Relaxed structures from a DFT study of the reaction Zr-O + H2 → Zr-H + H-O of one molecule with one Zr-O bond in amorphous ZrO2

They can include metastable forms, forms that only their symmetry keeps from distorting, and reference structures, such as a clean host or a free molecule. Many lattices were held, and may come from another functional. Learned potentials proposed many of the starting structures, and made any amorphous part.

A cell of the film with the gas or its products, at a minimum along the reaction's path (2 H, 72 O and 36 Zr atoms), relaxed in r2SCAN+rVV10:
110
Lattice="10.8604 0.1515 -0.11 0.1508 10.7587 0.045 -0.1126 0.0447 11.4632" pbc="T T T"
O 4.936 6.236 -0.023
O 10.218 8.827 0.182
Zr 8.203 9.264 0.24
O 0.352 0.651 0.373
O 9.926 3.021 0.446
O 1.637 3.508 0.482
Zr 10.458 4.98 0.465
Zr 6.999 5.757 0.511
Zr 3.586 7.505 0.775
O 6.178 3.822 1.176
O 7.799 7.591 1.238
O 6.73 10.343 1.154
Zr 4.73 10.552 1.359
O 1.795 9.008 1.604
Zr 0.915 2.01 1.759
O 8.622 4.936 1.802
O 10.62 6.726 1.839
O 9.108 10.307 1.836
O 2.804 0.945 1.998
O 2.861 6.357 2.266
Zr 10.649 8.901 2.306
O 0.314 4.029 2.531
O 4.363 8.687 2.488
O 6.24 6.137 2.647
Zr 7.455 0.415 2.921
O 5.396 1.047 2.882
O 10.242 1.768 2.981
O 7.632 2.476 3.032
Zr 8.543 6.569 3.099
Zr 6.129 3.99 3.227
Zr 1.28 5.765 3.264
Zr 9.386 3.561 3.444
O 4.232 3.601 3.535
O 9.262 8.378 3.63
Zr 2.519 9.033 3.624
Zr 3.637 1.723 3.735
O 6.708 9.467 3.84
O 0.801 10.191 3.807
O 1.047 7.673 3.945
Zr 5.5 7.71 4.079
O 1.708 2.352 4.204
O 7.844 4.816 4.197
O 10.163 5.676 4.316
O 3.663 10.468 4.574
O 8.824 10.878 4.684
O 7.431 7.152 4.797
Zr 10.581 0.892 4.92
O 3.565 7.825 4.946
O 1.927 5.214 5.154
O 9.67 2.798 5.32
O 5.231 6.009 5.281
Zr 8.124 9.035 5.358
O 6.277 3.513 5.483
O 3.789 1.921 5.868
Zr 2.117 3.271 6.047
Zr 7.071 5.41 6.024
O 5.823 8.783 6.149
Zr 10.742 6.235 6.201
O 9.781 8.022 6.23
Zr 4.666 10.475 6.34
Zr 3.458 6.341 6.389
O 6.068 0.967 6.646
O 0.809 1.736 6.639
O 10.8 10.369 6.783
O 3.703 4.336 6.897
O 9.039 5.002 6.884
Zr 5.258 2.911 7.031
O 1.617 6.887 7.174
O 0.739 4.304 7.281
O 7.999 9.713 7.287
Zr 9.97 3.19 7.398
O 7.56 6.952 7.42
O 3.108 10.449 7.58
O 8.82 1.569 7.949
O 6.251 4.674 7.868
O 4.591 7.042 8.022
Zr 9.827 8.995 8.119
Zr 1.079 0.361 8.184
Zr 6.34 8.234 8.288
Zr 7.23 0.558 8.487
O 10.058 6.921 8.537
O 2.933 2.124 8.562
O 5.478 10.105 8.592
O 5.715 1.985 8.913
Zr 8.27 5.58 8.998
O 0.899 8.752 9.004
O 0.446 2.246 9.203
O 9.111 3.756 9.216
O 2.847 5.426 9.24
Zr 1.239 6.701 9.244
Zr 3.927 0.555 9.427
Zr 4.926 5.486 9.475
O 10.381 10.715 9.514
O 7.918 9.345 9.632
O 6.615 6.89 9.816
Zr 2.114 3.613 9.987
O 2.257 10.731 10.03
O 0.523 5.073 10.249
Zr 9.687 1.862 10.303
O 4.24 3.697 10.347
O 6.75 4.508 10.299
O 7.674 1.344 10.503
H 2.277 1.58 10.925
Zr 6.014 2.719 10.948
O 8.807 5.95 10.925
O 1.925 7.56 10.97
Zr 0.959 9.548 11.035
O 4.705 1.17 11.248
H 2.809 1.981 11.282
O 4.143 9.319 11.355

A cell of the film after the reaction (2 H, 72 O and 36 Zr atoms), relaxed in r2SCAN+rVV10:
110
Lattice="10.8604 0.1515 -0.11 0.1508 10.7587 0.045 -0.1126 0.0447 11.4632" pbc="T T T"
O 4.9 6.197 -0.001
H 4.18 4.007 0.088
O 10.211 8.791 0.162
Zr 8.197 9.248 0.236
O 0.331 0.595 0.339
O 9.907 2.986 0.408
O 1.69 3.368 0.462
Zr 10.414 4.953 0.466
Zr 6.968 5.751 0.528
Zr 3.551 7.486 0.795
O 6.169 3.797 1.184
O 7.795 7.577 1.246
O 6.713 10.29 1.17
Zr 4.704 10.551 1.326
O 1.786 8.961 1.584
Zr 0.934 1.958 1.694
O 8.599 4.908 1.809
O 10.589 6.696 1.836
O 9.098 10.277 1.831
O 2.782 0.881 2.011
O 2.831 6.265 2.223
Zr 10.648 8.866 2.278
O 0.316 4.004 2.493
O 4.351 8.667 2.5
O 6.238 6.121 2.654
Zr 7.431 0.392 2.915
O 5.381 1.021 2.882
O 10.248 1.766 2.967
O 7.624 2.46 3.029
Zr 8.53 6.555 3.106
Zr 6.128 3.981 3.249
Zr 1.261 5.733 3.266
Zr 9.386 3.546 3.43
O 4.223 3.583 3.492
O 9.281 8.356 3.637
Zr 2.512 9.046 3.615
Zr 3.626 1.71 3.733
O 0.785 10.174 3.776
O 1.052 7.657 3.906
O 6.715 9.469 3.885
Zr 5.487 7.739 4.108
O 7.843 4.813 4.211
O 1.704 2.321 4.26
O 10.152 5.644 4.306
O 3.655 10.45 4.601
O 8.821 10.883 4.654
O 7.427 7.17 4.809
Zr 10.585 0.893 4.873
O 3.523 7.793 4.909
O 1.866 5.178 5.177
O 9.657 2.784 5.313
O 5.234 6.035 5.287
Zr 8.19 9.038 5.346
O 6.257 3.541 5.495
O 3.833 1.921 5.833
Zr 7.066 5.432 6.028
Zr 2.129 3.217 6.107
Zr 10.741 6.16 6.204
O 5.72 8.779 6.185
O 9.75 7.921 6.26
Zr 3.43 6.338 6.361
Zr 4.644 10.519 6.385
O 0.78 1.66 6.641
O 6.068 1.008 6.706
O 10.68 10.276 6.729
O 3.724 4.373 6.805
O 9.017 4.968 6.891
Zr 5.242 2.937 7.061
O 1.596 6.832 7.188
O 0.726 4.244 7.337
O 7.948 9.698 7.275
Zr 9.939 3.136 7.387
O 7.539 6.963 7.461
O 3.046 10.558 7.551
O 6.232 4.704 7.884
O 8.815 1.521 7.988
O 4.548 7.037 8.039
Zr 0.951 0.193 8.113
Zr 9.728 8.881 8.164
Zr 6.275 8.268 8.281
O 3.106 2.384 8.376
Zr 7.182 0.537 8.491
O 10.03 6.841 8.585
O 5.431 10.157 8.631
O 5.766 2.107 8.979
Zr 8.236 5.545 9.003
O 0.84 8.681 8.959
O 0.446 2.143 9.144
O 9.094 3.717 9.215
O 2.863 5.345 9.252
Zr 1.235 6.626 9.25
Zr 3.782 0.772 9.453
Zr 4.929 5.526 9.464
O 10.335 10.627 9.507
O 7.901 9.286 9.614
O 6.551 6.893 9.828
Zr 2.028 3.491 9.923
O 2.213 10.665 9.935
Zr 9.713 1.797 10.279
O 6.702 4.49 10.311
O 0.502 5.025 10.29
O 7.71 1.235 10.545
H 2.693 1.87 10.633
O 4.203 3.728 10.638
O 8.759 5.922 10.932
O 1.921 7.524 10.94
Zr 6.183 2.622 10.997
Zr 0.967 9.505 11.004
O 4.792 1.166 11.245
O 4.072 9.297 11.391

A cell of the film with the gas or its products, at a minimum along the reaction's path (2 H, 72 O and 36 Zr atoms), relaxed in r2SCAN+rVV10:
110
Lattice="10.782 -0.2417 0.271 -0.2384 11.3992 0.0377 0.2715 0.0354 10.8581" pbc="T T T"
Zr 9.601 2.422 0.284
O 2.562 5.715 0.301
Zr 7.76 9.173 0.334
O 3.292 3.018 0.537
Zr 3.81 1.028 0.62
Zr 0.289 10.67 0.566
O 9.94 6.125 0.71
O 4.989 7.629 0.922
Zr 0.691 5.096 1.042
O 7.582 7.256 0.963
O 5.565 4.645 1.075
O 5.593 1.894 1.378
Zr 2.782 7.606 1.36
O 1.57 9.304 1.381
O 9.531 9.18 1.47
O 6.668 10.311 1.828
O 10.018 3.595 1.992
O 1.166 0.309 2.146
O 9.285 1.135 2.14
O 0.937 6.862 2.094
O 3.774 10.996 2.078
Zr 7.263 1.01 2.23
Zr 6.187 6.278 2.154
Zr 3.854 4.08 2.285
O 3.805 6.159 2.56
Zr 9.784 7.39 2.575
O 1.833 4.361 2.728
O 8.14 5.868 2.963
O 3.392 8.608 3.166
Zr 5.131 9.971 3.168
O 7.26 2.827 3.309
Zr 1.884 10.157 3.295
O 4.154 2.674 3.588
O 5.834 7.804 3.583
O 0.262 8.906 3.591
Zr 8.807 4.11 3.72
Zr 10.596 0.963 3.78
O 6.296 0.34 3.902
O 5.438 4.97 3.882
O 1.581 2.113 4.069
O 8.6 8.158 4.168
Zr 3.969 6.886 4.446
O 10.054 2.69 4.64
O 10.352 5.353 4.616
Zr 1.142 4.12 4.678
O 3.29 10.889 4.685
O 8.87 11.195 4.656
Zr 5.705 3.053 4.777
O 0.677 11.147 4.768
O 5.748 9.684 5.222
O 2.527 5.836 5.399
Zr 7.003 7.964 5.366
Zr 9.902 9.425 5.41
O 8.121 4.278 5.65
Zr 2.388 1.232 5.678
Zr 7.376 -0.091 5.754
O 3.189 8.36 5.767
O 7.167 1.926 5.94
O 4.417 1.625 6.032
O 2.213 3.288 6.167
O 5.183 6.75 6.196
O 10.277 7.613 6.421
O 7.94 9.432 6.373
Zr 4.113 10.092 6.42
Zr 9.503 5.698 6.557
O 5.471 3.886 6.695
O 7.692 6.683 6.726
O 10.551 3.921 6.909
O 0.83 1.41 7.028
Zr 8.547 2.8 7.243
Zr 3.02 6.846 7.263
O 10.349 9.984 7.363
O 8.626 0.542 7.528
O 2.729 11.097 7.486
O 5.735 11.284 7.464
Zr 6.243 5.505 7.667
Zr 5.028 2.177 7.861
Zr 1.095 3.34 7.974
O 4.279 8.881 8.096
O 8.122 4.618 8.165
O 2.136 5.188 8.189
O 1.724 8.097 8.175
Zr 10.513 8.199 8.388
O 3.22 2.787 8.533
Zr 10.413 0.144 8.628
O 7.062 2.257 8.62
O 10.138 6.145 8.555
O 4.395 6.232 8.685
O 9.94 2.31 8.92
H 1.938 1.42 8.964
Zr 7.175 0.164 9.135
Zr 2.591 9.819 9.102
O 5.393 3.984 9.259
O 6.798 6.565 9.421
O 0.535 10.04 9.412
H 1.435 1.532 9.511
Zr 3.44 4.519 9.66
O 9.023 8.111 9.73
O 5.278 1.077 9.831
Zr 5.275 7.934 9.784
O 8.64 10.687 9.857
O 6.321 9.66 9.961
Zr 8.757 6.02 10.053
O 0.898 3.829 10.204
O 3.34 8.408 10.359
O 2.532 11.262 10.536
O 10.815 0.71 10.743
Zr 6.61 3.122 10.677
O 8.396 4.056 10.835
O 7.951 1.468 10.944

A cell of the film with the gas or its products, at a minimum along the reaction's path (2 H, 72 O and 36 Zr atoms), relaxed in r2SCAN+rVV10:
110
Lattice="10.782 -0.2417 0.271 -0.2384 11.3992 0.0377 0.2715 0.0354 10.8581" pbc="T T T"
Zr 9.618 2.45 0.308
O 2.538 5.752 0.3
Zr 7.772 9.19 0.372
Zr 3.764 1.049 0.622
O 3.258 3.049 0.621
Zr 0.287 10.695 0.576
O 9.921 6.113 0.756
O 5.003 7.645 0.936
O 7.587 7.277 1.006
O 5.542 4.652 1.111
Zr 0.694 5.109 1.078
O 5.541 1.96 1.446
Zr 2.795 7.603 1.368
O 1.586 9.31 1.374
O 9.541 9.187 1.508
O 6.666 10.322 1.867
O 1.182 0.326 2.139
O 10.046 3.585 2.06
O 0.929 6.896 2.104
O 3.795 11.006 2.053
Zr 7.221 1.024 2.246
O 9.234 1.162 2.181
Zr 6.174 6.289 2.165
Zr 3.868 4.056 2.383
O 3.845 6.162 2.574
Zr 9.768 7.393 2.607
O 1.881 4.48 2.772
O 8.105 5.865 3.001
O 3.396 8.602 3.179
Zr 5.117 9.986 3.209
O 7.238 2.84 3.339
Zr 1.879 10.134 3.27
O 5.831 7.789 3.63
O 0.276 8.905 3.627
Zr 10.555 0.992 3.768
O 4.028 2.586 3.779
Zr 8.785 4.107 3.758
O 6.295 0.359 3.943
O 1.497 2.28 3.87
O 5.372 4.872 3.902
O 8.61 8.177 4.201
Zr 3.96 6.899 4.473
O 10.319 5.383 4.639
O 3.37 10.898 4.618
O 9.986 2.671 4.732
Zr 1.101 4.205 4.705
O 0.748 11.217 4.69
O 8.892 11.186 4.692
Zr 5.735 3.01 4.85
Zr 2.621 1.417 5.224
O 5.765 9.692 5.264
O 2.486 5.879 5.425
Zr 7.023 7.976 5.398
Zr 9.942 9.46 5.446
O 8.084 4.316 5.681
Zr 7.402 -0.096 5.799
O 3.212 8.385 5.798
O 7.215 1.923 5.945
O 4.503 1.568 6.075
O 2.247 3.293 6.092
O 5.169 6.716 6.212
O 7.973 9.439 6.411
O 10.261 7.624 6.453
Zr 4.115 10.13 6.45
Zr 9.497 5.701 6.616
O 5.466 3.855 6.741
O 1.045 1.275 6.82
O 7.681 6.704 6.781
O 10.573 3.919 6.93
H 1.692 0.6 7.211
Zr 8.567 2.805 7.254
Zr 3.011 6.839 7.296
O 10.411 10.017 7.383
O 8.646 0.558 7.55
O 2.7 11.068 7.515
O 5.749 11.29 7.512
Zr 6.24 5.497 7.692
Zr 5.01 2.157 7.936
Zr 1.178 3.216 7.994
O 4.294 8.906 8.117
O 8.131 4.627 8.194
O 2.172 5.128 8.2
O 1.718 8.085 8.211
Zr 10.504 8.227 8.411
O 7.057 2.269 8.637
O 3.195 2.715 8.634
O 10.143 6.163 8.59
Zr 10.456 0.192 8.716
O 4.396 6.24 8.715
O 9.944 2.301 8.88
H 1.245 1.515 8.962
Zr 2.587 9.814 9.137
Zr 7.213 0.186 9.168
O 5.368 3.974 9.292
O 0.535 10.039 9.444
O 6.796 6.549 9.457
Zr 3.423 4.519 9.706
Zr 5.297 7.951 9.793
O 9.016 8.117 9.76
O 5.294 1.097 9.886
O 8.68 10.701 9.882
O 6.353 9.675 9.984
Zr 8.762 6.024 10.078
O 0.872 3.841 10.246
O 3.368 8.416 10.377
O 2.507 11.304 10.518
Zr 6.596 3.132 10.712
O 10.761 0.719 10.837
O 8.39 4.057 10.868
O 7.918 1.473 10.971

A cell of the film after the reaction (2 H, 72 O and 36 Zr atoms), relaxed in r2SCAN+rVV10:
110
Lattice="10.782 -0.2417 0.271 -0.2384 11.3992 0.0377 0.2715 0.0354 10.8581" pbc="T T T"
Zr 9.623 2.411 0.308
O 2.543 5.741 0.325
Zr 7.781 9.195 0.356
Zr 3.779 1.047 0.622
O 3.277 3.048 0.614
Zr 0.3 10.707 0.556
O 9.944 6.092 0.746
O 5.017 7.634 0.931
O 5.577 4.656 1.114
Zr 0.705 5.088 1.109
O 7.647 7.29 1.063
O 5.571 1.935 1.419
Zr 2.79 7.611 1.363
O 1.585 9.318 1.374
O 9.551 9.213 1.485
O 6.671 10.321 1.851
O 1.22 0.334 2.136
O 9.274 1.1 2.146
O 10.066 3.539 2.077
O 0.932 6.88 2.109
O 3.799 11.001 2.056
Zr 7.24 1.023 2.249
Zr 6.21 6.28 2.182
Zr 3.889 4.069 2.355
O 3.829 6.163 2.575
Zr 9.759 7.402 2.56
O 1.872 4.392 2.804
O 8.157 5.825 3.012
O 3.404 8.603 3.172
Zr 5.131 9.982 3.19
O 7.275 2.827 3.348
Zr 1.896 10.138 3.273
O 5.84 7.792 3.619
O 0.262 8.907 3.585
Zr 10.601 0.949 3.742
O 4.139 2.666 3.698
Zr 8.84 4.08 3.777
O 6.307 0.344 3.932
O 5.438 4.958 3.914
O 1.576 2.138 4.07
O 8.608 8.146 4.187
Zr 3.99 6.883 4.465
O 3.342 10.893 4.648
O 10.392 5.293 4.673
O 0.721 11.138 4.731
O 8.906 11.191 4.683
O 10.033 2.598 4.767
Zr 5.731 3.047 4.84
Zr 1.197 4.138 4.759
O 5.771 9.683 5.245
O 2.552 5.795 5.435
Zr 7.023 7.96 5.398
Zr 9.932 9.42 5.425
Zr 2.459 1.21 5.59
O 8.123 4.286 5.696
Zr 7.402 -0.093 5.792
O 3.21 8.348 5.781
O 7.189 1.923 5.96
O 4.447 1.585 6.089
H 10.667 1.604 6.21
O 5.194 6.74 6.227
O 2.241 3.191 6.254
O 10.292 7.602 6.44
O 7.972 9.429 6.395
Zr 4.133 10.102 6.431
O 0.462 1.487 6.646
Zr 9.522 5.687 6.606
O 5.464 3.878 6.749
O 7.703 6.686 6.772
O 10.573 3.923 6.965
Zr 8.529 2.81 7.291
Zr 3.022 6.834 7.294
O 10.398 9.992 7.373
O 2.647 11.083 7.398
O 5.744 11.267 7.495
O 8.613 0.549 7.561
Zr 6.245 5.513 7.711
Zr 4.984 2.179 7.938
Zr 1.105 3.276 8.063
O 4.281 8.919 8.11
O 8.124 4.631 8.219
O 2.166 5.154 8.217
O 1.729 8.09 8.193
Zr 10.515 8.21 8.408
O 7.038 2.27 8.647
O 10.15 6.152 8.59
Zr 10.466 0.168 8.663
H 1.34 1.404 8.656
O 3.19 2.729 8.693
O 4.401 6.255 8.721
O 9.906 2.315 8.954
Zr 2.584 9.848 9.09
Zr 7.207 0.18 9.16
O 5.38 3.994 9.301
O 0.539 10.023 9.436
O 6.805 6.57 9.475
Zr 3.431 4.523 9.713
Zr 5.283 7.961 9.8
O 9.026 8.111 9.76
O 5.288 1.076 9.869
O 8.697 10.727 9.905
O 6.367 9.669 9.967
Zr 8.773 6.015 10.081
O 0.883 3.851 10.248
O 3.357 8.451 10.372
O 2.526 11.3 10.498
Zr 6.619 3.138 10.711
O 10.892 0.759 10.764
O 8.407 4.061 10.885
O 7.938 1.478 10.972

A cell of the film with the gas or its products, at a minimum along the reaction's path (2 H, 72 O and 36 Zr atoms), relaxed in r2SCAN+rVV10:
110
Lattice="10.782 -0.2417 0.271 -0.2384 11.3992 0.0377 0.2715 0.0354 10.8581" pbc="T T T"
Zr 9.639 2.393 0.252
O 2.552 5.725 0.311
Zr 7.775 9.135 0.373
Zr 3.787 1.009 0.646
O 3.311 3.009 0.595
Zr 0.256 10.737 0.576
O 9.957 6.157 0.73
O 7.549 7.205 0.926
O 4.978 7.599 0.945
O 5.571 4.616 1.105
Zr 0.684 5.095 1.053
O 5.618 1.834 1.401
Zr 2.778 7.608 1.38
O 1.534 9.322 1.381
O 9.539 9.171 1.501
O 6.666 10.291 1.844
O 9.966 3.607 1.899
O 9.398 1.004 2.037
O 0.966 6.841 2.135
O 3.765 10.973 2.098
O 1.232 0.328 2.162
Zr 7.319 0.971 2.236
Zr 6.181 6.262 2.168
Zr 3.874 4.052 2.336
O 3.809 6.133 2.588
Zr 9.837 7.401 2.605
O 1.837 4.318 2.731
O 8.148 5.909 2.972
O 3.39 8.594 3.179
Zr 5.131 9.974 3.196
O 7.323 2.765 3.313
Zr 1.908 10.155 3.31
O 4.186 2.64 3.633
O 5.832 7.783 3.597
O 0.298 8.895 3.626
Zr 8.805 4.138 3.69
Zr 10.653 0.935 3.763
O 6.313 0.322 3.917
O 5.483 4.919 3.893
O 1.616 2.06 4.161
O 8.622 8.178 4.163
O 10.196 2.789 4.347
Zr 3.963 6.873 4.467
O 10.356 5.376 4.623
Zr 1.181 4.114 4.689
O 3.323 10.851 4.713
O 8.882 11.188 4.652
Zr 5.748 2.997 4.808
O 0.692 11.133 4.807
O 5.769 9.649 5.236
Zr 7.032 7.93 5.349
O 2.539 5.792 5.406
Zr 9.92 9.408 5.431
O 8.172 4.18 5.635
Zr 7.377 -0.144 5.789
Zr 2.419 1.188 5.776
O 3.172 8.32 5.781
O 7.2 1.862 5.961
H 10.034 1.898 5.953
O 4.426 1.599 6.085
O 2.204 3.237 6.224
O 5.163 6.719 6.222
H 9.884 1.266 6.338
O 10.264 7.587 6.437
O 7.961 9.387 6.382
Zr 4.139 10.022 6.452
Zr 9.517 5.652 6.558
O 5.496 3.821 6.736
O 7.679 6.595 6.666
O 10.561 3.868 6.882
Zr 8.478 2.785 7.322
Zr 3.029 6.822 7.296
O 1.041 1.319 7.35
O 10.367 9.964 7.389
O 2.784 11.037 7.507
O 5.736 11.221 7.494
O 8.571 0.429 7.642
Zr 6.216 5.481 7.679
Zr 4.958 2.134 7.948
Zr 1.091 3.313 8.022
O 4.273 8.81 8.118
O 8.098 4.606 8.171
O 2.164 5.148 8.187
O 1.726 8.064 8.211
Zr 10.519 8.161 8.402
O 10.135 6.109 8.565
Zr 10.406 0.094 8.691
O 7.006 2.214 8.664
O 3.128 2.676 8.682
O 4.392 6.198 8.725
O 9.895 2.301 8.904
Zr 2.576 9.81 9.137
Zr 7.166 0.116 9.193
O 5.348 3.933 9.29
O 6.799 6.539 9.407
O 0.519 9.995 9.462
Zr 3.406 4.485 9.706
O 9.012 8.108 9.722
Zr 5.278 7.898 9.805
O 5.261 1.003 9.865
O 6.361 9.608 9.959
O 8.683 10.728 10.042
Zr 8.752 6.009 10.072
O 0.912 3.87 10.191
O 0.314 1.069 10.315
O 3.356 8.423 10.393
O 2.515 11.272 10.537
Zr 6.61 3.108 10.715
O 8.392 4.053 10.815
O 7.974 1.487 10.972

A cell of the film with the gas or its products, at a minimum along the reaction's path (2 H, 72 O and 36 Zr atoms), relaxed in r2SCAN+rVV10:
110
Lattice="10.782 -0.2417 0.271 -0.2384 11.3992 0.0377 0.2715 0.0354 10.8581" pbc="T T T"
Zr 9.605 2.402 0.27
O 2.509 5.743 0.281
Zr 7.728 9.149 0.338
Zr 0.19 10.739 0.513
Zr 3.718 1.035 0.6
O 3.22 3.032 0.617
O 9.906 6.105 0.714
O 4.978 7.617 0.907
Zr 0.665 5.098 1.046
O 7.567 7.229 0.96
O 5.486 4.63 1.065
Zr 2.747 7.595 1.347
O 1.528 9.322 1.306
O 5.528 1.918 1.415
O 9.495 9.175 1.468
O 6.605 10.299 1.811
O 10.021 3.554 2.001
O 3.735 11.002 2.047
O 1.14 0.308 2.102
O 9.279 1.034 2.071
Zr 6.142 6.263 2.12
O 0.894 6.893 2.081
Zr 7.224 0.984 2.209
Zr 3.841 4.046 2.357
O 3.819 6.142 2.548
Zr 9.734 7.389 2.548
O 1.854 4.491 2.744
O 8.081 5.876 2.968
O 3.349 8.591 3.138
Zr 5.077 9.968 3.175
Zr 1.841 10.135 3.214
O 7.275 2.784 3.286
O 5.792 7.762 3.582
O 0.244 8.942 3.584
Zr 10.55 0.997 3.747
Zr 8.766 4.124 3.704
O 1.522 2.277 3.764
O 4.036 2.553 3.763
O 5.386 4.823 3.835
O 6.265 0.321 3.9
O 8.584 8.174 4.142
Zr 3.928 6.871 4.448
O 10.023 2.731 4.614
O 10.302 5.381 4.594
O 3.353 10.847 4.612
Zr 1.066 4.175 4.667
O 8.86 11.194 4.668
O 0.759 11.286 4.709
Zr 5.783 2.988 4.831
Zr 2.716 1.407 5.073
O 5.724 9.642 5.229
Zr 6.995 7.937 5.338
O 2.51 5.764 5.406
Zr 9.897 9.462 5.394
O 8.049 4.283 5.623
O 3.141 8.322 5.747
Zr 7.097 11.247 5.829
O 7.25 1.87 5.883
O 4.52 1.587 6.035
O 2.053 3.06 6.106
O 5.157 6.69 6.158
O 10.222 7.632 6.407
O 7.947 9.401 6.35
Zr 4.092 10.041 6.447
Zr 9.463 5.701 6.57
O 5.451 3.831 6.703
O 7.653 6.695 6.743
H 10.191 1.513 6.801
O 10.585 3.993 6.897
Zr 8.62 2.704 7.195
Zr 3.007 6.822 7.277
O 10.378 10.037 7.32
O 5.673 11.224 7.476
O 8.425 0.394 7.633
O 2.856 11.058 7.609
Zr 6.257 5.448 7.654
O 1.305 1.256 7.849
H 2.148 0.71 7.891
Zr 4.972 2.147 7.927
Zr 1.072 3.32 8
O 8.148 4.615 8.144
O 4.241 8.77 8.068
O 2.153 5.128 8.165
O 1.681 8.062 8.162
Zr 10.47 8.22 8.371
O 10.139 6.165 8.546
Zr 10.288 0.188 8.575
O 7.015 2.231 8.597
O 3.165 2.745 8.647
O 4.39 6.185 8.678
O 9.868 2.354 8.949
Zr 7.114 0.135 9.193
Zr 2.539 9.756 9.155
O 5.358 3.945 9.266
O 6.778 6.492 9.429
O 0.492 9.991 9.415
Zr 3.419 4.502 9.691
O 8.96 8.101 9.695
Zr 5.273 7.876 9.763
O 5.241 1.07 9.862
O 6.316 9.604 9.922
Zr 8.748 5.992 10.024
O 8.653 10.718 9.981
O 0.861 3.87 10.191
O 3.349 8.369 10.353
O 2.47 11.296 10.486
O 10.945 0.808 10.619
Zr 6.592 3.116 10.683
O 8.365 4.055 10.853
O 7.903 1.472 10.956

A cell of the film after the reaction (2 H, 72 O and 36 Zr atoms), relaxed in r2SCAN+rVV10:
110
Lattice="10.782 -0.2417 0.271 -0.2384 11.3992 0.0377 0.2715 0.0354 10.8581" pbc="T T T"
Zr 9.609 2.4 0.277
O 2.528 5.721 0.312
Zr 7.747 9.167 0.32
Zr 0.233 10.764 0.521
Zr 3.764 1.04 0.605
O 3.262 3.028 0.578
O 9.932 6.147 0.703
O 7.571 7.254 0.947
O 4.967 7.615 0.909
O 5.529 4.635 1.063
Zr 0.666 5.107 1.066
O 1.544 9.36 1.313
O 5.583 1.865 1.359
Zr 2.75 7.623 1.352
O 9.513 9.214 1.44
O 6.632 10.309 1.794
O 9.984 3.592 1.966
O 3.735 10.997 2.048
O 1.175 0.35 2.131
O 9.336 1.049 2.07
Zr 6.168 6.273 2.127
O 0.921 6.885 2.098
Zr 7.27 0.997 2.214
Zr 3.836 4.077 2.309
Zr 9.769 7.431 2.533
O 3.773 6.155 2.553
O 1.804 4.342 2.753
O 8.117 5.894 2.953
O 3.36 8.614 3.143
Zr 5.101 9.975 3.143
O 7.278 2.805 3.28
Zr 1.874 10.183 3.256
O 0.239 8.952 3.545
O 4.17 2.663 3.596
O 5.8 7.787 3.556
Zr 8.791 4.139 3.692
Zr 10.602 0.964 3.796
O 6.269 0.327 3.877
O 5.435 4.959 3.86
O 1.606 2.073 4.14
O 8.585 8.179 4.123
Zr 3.951 6.853 4.437
O 10.082 2.736 4.54
O 10.341 5.354 4.612
O 8.845 11.211 4.648
Zr 1.12 4.098 4.707
O 3.289 10.865 4.68
Zr 5.72 3.047 4.769
O 0.675 11.146 4.79
O 5.738 9.653 5.185
Zr 6.994 7.94 5.319
O 2.553 5.737 5.418
Zr 9.88 9.43 5.385
O 8.095 4.253 5.618
O 3.141 8.291 5.735
Zr 7.324 -0.126 5.754
Zr 2.384 1.163 5.758
O 7.151 1.893 5.909
O 4.338 1.639 6.058
O 5.176 6.731 6.174
O 2.046 3.154 6.275
O 7.923 9.408 6.338
O 10.242 7.633 6.402
Zr 4.107 9.987 6.404
Zr 9.474 5.699 6.544
O 5.428 3.874 6.685
O 7.671 6.682 6.704
H 10.293 1.432 6.776
O 10.544 3.971 6.901
Zr 8.594 2.719 7.19
Zr 3.021 6.823 7.27
O 10.337 10.035 7.339
O 2.726 10.957 7.438
O 5.647 11.243 7.448
O 8.422 0.429 7.598
Zr 6.261 5.471 7.649
O 1.37 1.285 7.848
Zr 4.999 2.197 7.892
Zr 1.014 3.442 8.06
O 8.133 4.606 8.124
O 1.687 8.064 8.147
O 4.246 8.778 8.073
O 2.133 5.183 8.225
Zr 10.481 8.22 8.37
H 2.062 1.1 8.514
O 10.135 6.157 8.54
Zr 10.268 0.192 8.569
O 7.032 2.245 8.597
O 3.177 2.746 8.682
O 4.399 6.192 8.68
O 9.856 2.363 8.933
Zr 2.541 9.766 9.108
Zr 7.091 0.137 9.155
O 5.385 3.966 9.256
O 6.792 6.521 9.414
O 0.502 9.99 9.426
Zr 3.447 4.508 9.702
O 8.97 8.116 9.684
O 5.25 1.075 9.827
Zr 5.268 7.885 9.769
O 6.316 9.613 9.916
O 8.642 10.739 9.934
Zr 8.755 6.01 10.031
O 0.853 3.884 10.21
O 3.332 8.382 10.343
O 2.494 11.34 10.422
O 10.987 0.822 10.574
Zr 6.62 3.12 10.672
O 8.389 4.07 10.83
O 7.951 1.487 10.952
